Relaxed surfaces of Hf2GeSb (Cmcm)

Miller indices refer to the conventional cell with roughly a = 3.9 Å, b = 22.9 Å, c = 3.9 Å. A slab's termination, or an adsorbate's site, needn't be the most stable one. Unless it was free, the lattice is the bulk crystal's, which may come from another functional.

A (010) slab (2 Ge, 4 Hf and 2 Sb atoms), relaxed in r2SCAN:
8
Lattice="3.8177 0 0 0 3.8723 0 0 0 23.9228" pbc="T T F"
Sb 0 2.904 7.444
Hf 1.909 0.968 8.461
Hf 0 2.904 10.462
Ge 1.909 0.968 11.101
Ge 1.909 2.904 12.822
Hf 0 0.968 13.461
Hf 1.909 2.904 15.461
Sb 0 0.968 16.479

A (111) slab (8 Ge, 16 Hf and 8 Sb atoms), relaxed in r2SCAN:
32
Lattice="5.4378 0 0 1.3401 11.3084 0 0 0 24.2355" pbc="T T F"
Ge 0.543 1.435 7.433
Sb 3.306 4.862 7.558
Sb 6.049 7.593 7.785
Hf 3.374 1.99 7.877
Hf 0.577 4.023 7.997
Ge 3.379 10.787 8.295
Hf 3.334 8.107 8.417
Hf 6.112 10.38 8.678
Hf 0.637 1.67 10.29
Ge 3.312 1.066 10.363
Hf 3.382 3.748 10.472
Sb 0.662 4.645 10.722
Hf 6.104 7.865 10.841
Sb 3.382 6.927 10.934
Hf 3.382 9.917 11.173
Ge 6.122 10.474 11.352
Ge 0.656 0.834 12.883
Hf 3.396 1.391 13.063
Sb 3.396 4.381 13.302
Hf 0.674 3.444 13.394
Sb 6.116 6.663 13.513
Hf 3.396 7.561 13.763
Hf 6.141 9.638 13.946
Ge 3.466 10.242 13.873
Hf 0.666 0.929 15.558
Hf 3.444 3.202 15.818
Ge 3.399 0.522 15.94
Hf 6.201 7.286 16.238
Hf 3.404 9.318 16.358
Sb 0.729 3.715 16.45
Sb 3.472 6.446 16.678
Ge 6.235 9.873 16.803

A (131) slab (10 Ge, 20 Hf and 10 Sb atoms), relaxed in r2SCAN:
40
Lattice="5.4378 0 0 -1.4174 11.9441 0 0 0 26.9899" pbc="T T F"
Sb 0.554 10.423 7.135
Hf 3.265 10.88 7.93
Ge 3.207 3.478 8.036
Ge 4.739 1.464 8.496
Hf 0.611 3.936 8.604
Hf 2.032 0.906 8.702
Sb 0.575 6.762 8.927
Hf 3.286 5.835 9.155
Sb 3.324 8.899 9.874
Hf 0.613 9.82 10.157
Ge 0.553 2.418 10.774
Hf 3.31 3.01 10.887
Hf 3.338 11.744 11.027
Ge 2.053 0.321 11.296
Hf 0.612 4.987 11.559
Sb 3.333 5.802 11.939
Sb 0.623 8.009 12.487
Hf 3.345 8.869 12.782
Ge 3.343 1.531 13.238
Hf 0.639 2.092 13.447
Hf 0.624 10.78 13.543
Ge 3.358 11.341 13.752
Hf 3.356 4.003 14.208
Sb 0.64 4.863 14.502
Sb 3.368 7.07 15.051
Hf 0.651 7.885 15.431
Ge 0.627 0.607 15.694
Hf 3.363 1.129 15.963
Hf 3.391 9.862 16.103
Ge 0.71 10.455 16.216
Hf 0.65 3.052 16.833
Sb 3.377 3.973 17.116
Hf 3.415 7.037 17.835
Sb 0.688 6.11 18.063
Hf 0.648 0.023 18.288
Hf 0.652 8.936 18.386
Ge 1.962 11.408 18.494
Ge 3.494 9.395 18.954
Hf 3.436 1.992 19.06
Sb 0.709 2.449 19.855

A (151) slab (10 Ge, 20 Hf and 10 Sb atoms), relaxed in r2SCAN with the first 16 atoms held:
40
Lattice="5.4378 0 0 1.2629 13.1235 0 0 0 27.7608" pbc="T T F"
Ge 4.671 2.418 11.682
Hf 0.574 5.116 11.727
Sb 5.973 11.067 12.151
Hf 3.254 11.866 12.635
Hf 3.292 6.889 12.8
Sb 6.011 7.688 13.284
Hf 4.71 0.516 13.708
Ge 0.612 3.214 13.753
Ge 1.991 1.01 14.008
Hf 3.331 3.708 14.052
Sb 3.292 9.659 14.477
Hf 6.011 10.458 14.961
Hf 0.612 5.481 15.126
Sb 3.331 6.28 15.61
Hf 3.292 12.231 16.034
Ge 3.37 1.806 16.078
Sb 4.644 1.263 7.327
Hf 1.92 1.564 8.174
Ge 5.891 6.106 9.018
Ge 1.964 3.99 9.129
Hf 4.705 3.435 9.226
Hf 3.292 6.415 9.656
Sb 3.24 12.462 9.814
Hf 4.699 0.237 10.238
Hf 5.951 8.218 10.576
Sb 3.238 9.1 10.622
Hf 1.96 1.951 11.379
Ge 3.243 4.558 11.509
Ge 6.061 12.789 16.252
Hf 0.644 2.273 16.382
Sb 6.066 8.247 17.138
Hf 3.353 9.13 17.185
Hf 3.342 3.987 17.523
Sb 0.626 4.885 17.946
Hf 6.012 10.932 18.105
Hf 3.335 0.789 18.534
Ge 0.639 0.234 18.632
Ge 3.412 11.242 18.743
Hf 0.683 2.66 19.587
Sb 3.397 2.961 20.433

A (171) slab (12 Ge, 24 Hf and 12 Sb atoms), relaxed in r2SCAN with the first 26 atoms held:
48
Lattice="5.4378 0 0 -1.4946 14.7163 0 0 0 30.1019" pbc="T T F"
Ge 1.914 5.044 11.892
Ge 0.535 7.26 11.988
Sb 0.496 11.753 12.232
Hf 4.671 1.264 12.252
Hf 3.254 7.701 12.362
Hf 1.952 2.845 13.592
Hf 0.535 9.282 13.702
Sb 3.215 13.51 13.722
Ge 4.671 3.287 13.966
Ge 3.292 5.502 14.062
Sb 3.254 9.995 14.306
Hf 0.496 14.223 14.326
Hf 0.574 5.944 14.436
Hf 4.71 1.088 15.666
Hf 3.292 7.525 15.776
Sb 0.535 11.752 15.796
Ge 1.991 1.529 16.04
Ge 0.612 3.745 16.136
Sb 0.574 8.237 16.38
Hf 3.254 12.465 16.4
Hf 3.331 4.186 16.51
Hf 0.535 14.046 17.74
Hf 0.612 5.767 17.85
Sb 3.292 9.995 17.87
Ge 3.254 14.487 18.114
Ge 3.37 1.987 18.21
Sb 1.921 4.625 7.399
Hf 4.634 4.765 8.313
Sb 4.673 2.258 9.531
Hf 1.995 6.459 9.623
Ge 4.687 7.05 9.6
Ge 3.141 9.153 9.852
Hf 1.956 3.149 10.086
Hf 0.54 9.417 10.538
Hf 4.65 4.626 11.493
Sb 1.951 0.608 11.598
Hf 3.211 10.97 11.742
Hf 0.578 10.777 18.36
Sb 3.332 6.423 18.504
Hf 0.634 2.406 18.609
Hf 3.249 12.33 19.564
Hf 3.328 3.882 20.016
Ge 0.648 12.594 20.25
Hf 3.289 0.572 20.479
Ge -0.898 14.698 20.502
Sb 0.61 4.773 20.571
Hf 0.649 2.266 21.789
Sb 3.362 2.406 22.703

A (203) slab (20 Ge, 40 Hf and 20 Sb atoms), relaxed in r2SCAN:
80
Lattice="13.1841 0 0 -5.9347 11.7728 0 0 0 25.1579" pbc="T T F"
Sb -0.389 7.763 7.122
Ge -5.382 10.777 7.501
Hf -2.903 9.664 7.736
Sb -0.958 11.583 7.701
Hf 2.02 6.428 7.841
Ge 3.99 8.176 7.917
Sb 8.662 0.396 8.164
Hf 1.661 9.55 8.228
Hf 2.422 1.089 8.344
Ge 3.058 3.757 8.303
Sb 7.438 4.248 8.649
Ge -0.356 1.045 8.715
Hf 5.138 10.673 8.674
Hf 5.332 2.392 8.78
Hf 10.506 2.209 9.241
Hf 4.971 5.692 9.235
Sb -2.011 4.971 9.276
Ge 6.14 8.126 9.421
Hf 0.475 3.483 9.761
Hf 8.325 6.679 9.781
Hf -0.01 6.921 10.064
Sb -2.68 8.536 10.242
Hf 7.982 10.091 10.184
Ge 2.233 5.469 10.308
Hf 3.253 8.043 10.724
Hf -2.038 11.373 10.661
Sb 0.697 9.633 10.829
Ge 1.525 0.893 10.863
Hf 2.954 11.394 11.138
Hf 3.432 2.913 11.221
Sb 6.04 1.344 11.294
Ge 5.177 9.923 11.271
Hf 6.672 4.099 11.629
Hf 11.958 0.782 11.661
Sb 9.383 2.361 11.795
Ge 4.387 5.451 11.827
Hf -1.64 4.193 12.178
Hf 6.343 7.387 12.235
Ge 0.614 2.805 12.35
Sb 8.877 5.821 12.376
Sb -1.011 6.953 12.782
Ge 7.252 9.969 12.808
Hf 1.523 5.387 12.923
Hf -3.678 8.581 12.98
Ge 3.479 7.323 13.331
Sb -1.517 10.413 13.363
Hf 1.843 0.219 13.497
Hf 1.194 8.675 13.529
Ge 2.689 2.851 13.887
Hf 4.434 9.861 13.937
Sb 1.826 11.43 13.864
Hf 4.912 1.38 14.02
Ge 12.276 0.108 14.295
Sb 7.169 3.141 14.329
Hf 4.613 4.731 14.434
Hf 9.904 1.401 14.497
Sb 10.546 4.238 14.916
Ge 5.633 7.305 14.85
Hf -0.116 2.683 14.974
Hf 7.875 5.853 15.094
Hf -0.46 6.095 15.377
Hf 7.39 9.291 15.397
Ge 1.726 4.648 15.737
Hf 2.895 7.082 15.923
Sb -3.307 7.803 15.882
Hf -2.64 10.565 15.917
Hf 2.534 10.382 16.378
Ge -4.962 11.729 16.443
Hf 2.728 2.101 16.484
Sb 0.427 8.526 16.509
Hf 5.444 11.685 16.814
Hf 6.205 3.224 16.93
Ge 4.808 9.017 16.855
Sb 5.138 0.605 16.994
Ge 3.876 4.598 17.241
Hf 5.846 6.346 17.317
Hf 10.768 3.11 17.422
Sb 8.824 1.191 17.457
Ge 0.063 1.997 17.657
Sb 8.254 5.01 18.036
